Relaxed structures: P-3m1 PtSe2(0001) on P-3m1 TiTe2(0001)

1 cell of PtSe2(0001) on 1 of TiTe2(0001), with [1-210] along [11-20]; the film is strained by +1.4% and +1.4% in the plane and −2.1% along its normal. The learned potential PET-MAD placed the film on the substrate, for up to three pairs of terminations. DFT then relaxed up to 6 Å on each side of the interface, with the rest of the substrate held and the rest of the film rigid, and the same atoms of each slab alone.

The interface (3 Pt, 6 Se, 4 Te and 2 Ti atoms), relaxed in r2SCAN+rVV10:
15
Lattice="3.7823 0 0 -1.8912 3.2756 0 0 0 40.32" pbc="T T F"
Te 1.885 1.087 7.291
Ti 1.88 3.262 9.008
Te -0.008 2.182 10.716
Te 1.898 1.083 13.893
Ti 1.893 3.271 15.585
Te -0.003 2.181 17.277
Se 1.903 1.086 20.141
Pt -1.878 3.269 21.414
Se 0.013 2.178 22.681
Se 1.903 1.085 25.265
Pt -1.879 3.269 26.539
Se 0.012 2.177 27.812
Se 1.905 1.086 30.484
Pt -1.876 3.271 31.742
Se 0.015 2.179 33.019

The strained slab of P-3m1 PtSe2(0001) alone (3 Pt and 6 Se atoms), relaxed in r2SCAN+rVV10:
9
Lattice="3.7823 0 0 -1.8912 3.2756 0 0 0 26.88" pbc="T T F"
Se 1.907 1.084 6.96
Pt -1.874 3.267 8.238
Se 0.015 2.175 9.495
Se 1.904 1.085 12.165
Pt -1.878 3.269 13.439
Se 0.013 2.178 14.712
Se 1.907 1.087 17.384
Pt -1.874 3.271 18.642
Se 0.017 2.179 19.919
